Relaxed surfaces of TaRu3 (Pm-3m)

Miller indices refer to the conventional cell with roughly a = 3.9 Å. A slab's termination, or an adsorbate's site, needn't be the most stable one. Unless it was free, the lattice is the bulk crystal's, which may come from another functional.

A (111) slab (18 Ru and 6 Ta atoms), relaxed in r2SCAN:
24
Lattice="5.4754 0 0 2.7377 4.7418 0 0 0 26.0766" pbc="T T F"
Ru 2.738 0.01 7.507
Ru 1.377 2.366 7.507
Ru 4.098 2.366 7.507
Ta 0 0 7.602
Ta 5.475 3.161 9.65
Ru 1.369 0.79 9.661
Ru 4.106 0.79 9.661
Ru 2.738 3.161 9.661
Ru 5.475 1.585 11.904
Ru 4.11 3.949 11.904
Ru 6.841 3.949 11.904
Ta 2.738 1.581 11.98
Ta 0 0 14.097
Ru 4.11 2.373 14.172
Ru 6.841 2.373 14.172
Ru 5.475 4.738 14.172
Ru 1.369 0.79 16.416
Ru 4.107 0.79 16.416
Ru 2.738 3.161 16.416
Ta 5.475 3.161 16.427
Ta 2.738 1.581 18.475
Ru 5.475 1.571 18.569
Ru 4.098 3.956 18.569
Ru 6.852 3.956 18.569

A (111) slab with Ru8 beyond the crystal's formula (32 Ru and 8 Ta atoms), relaxed in r2SCAN:
40
Lattice="5.4754 0 0 0 9.4836 0 0 0 23.8412" pbc="T T F"
Ru 1.38 2.435 7.53
Ru 4.096 2.435 7.53
Ru 0 4.752 7.546
Ru 1.395 7.074 7.536
Ru 4.08 7.074 7.536
Ru 2.738 9.475 7.521
Ta 0 0.012 7.606
Ru 2.738 4.741 7.606
Ru 1.389 3.978 9.605
Ru 4.086 3.978 9.605
Ru 2.738 6.298 9.6
Ru 0 1.597 9.657
Ta 2.738 1.566 9.695
Ta 0 6.35 9.711
Ru 1.367 8.691 9.656
Ru 4.108 8.691 9.656
Ru 1.366 0.793 11.922
Ru 4.11 0.793 11.922
Ta 0 3.161 11.921
Ru 2.738 3.161 11.921
Ru 1.366 5.529 11.919
Ru 4.11 5.529 11.919
Ru 0 7.903 11.921
Ta 2.738 7.903 11.921
Ta 2.738 4.757 14.146
Ta 0 9.456 14.13
Ru 2.738 0.025 14.241
Ru 1.389 2.344 14.236
Ru 4.086 2.344 14.236
Ru 0 4.725 14.184
Ru 1.367 7.115 14.185
Ru 4.108 7.115 14.185
Ru 2.738 1.582 16.235
Ta 0 6.31 16.235
Ru 0 1.57 16.295
Ru 1.38 3.888 16.311
Ru 4.096 3.888 16.311
Ru 2.738 6.331 16.32
Ru 1.395 8.732 16.306
Ru 4.08 8.732 16.306

A (111) slab with Ru8 beyond the crystal's formula (20 Ru and 4 Ta atoms), relaxed in r2SCAN:
24
Lattice="5.4754 0 0 2.7377 4.7418 0 0 0 26.0766" pbc="T T F"
Ru 0 0 7.606
Ru 4.114 2.375 7.552
Ru 6.836 2.375 7.552
Ru 5.475 4.733 7.552
Ru 1.338 0.772 9.6
Ru 4.137 0.772 9.6
Ru 2.738 3.197 9.6
Ta 5.475 3.161 9.686
Ru 5.475 1.581 11.911
Ru 4.107 3.951 11.911
Ru 6.843 3.951 11.911
Ta 2.738 1.581 12.028
Ta 0 0 14.049
Ru 4.107 2.371 14.165
Ru 6.843 2.371 14.165
Ru 5.475 4.741 14.165
Ta 5.475 3.161 16.39
Ru 1.4 0.808 16.476
Ru 4.076 0.808 16.476
Ru 2.738 3.125 16.476
Ru 2.738 1.581 18.47
Ru 5.475 1.59 18.524
Ru 4.114 3.947 18.524
Ru 6.836 3.947 18.524
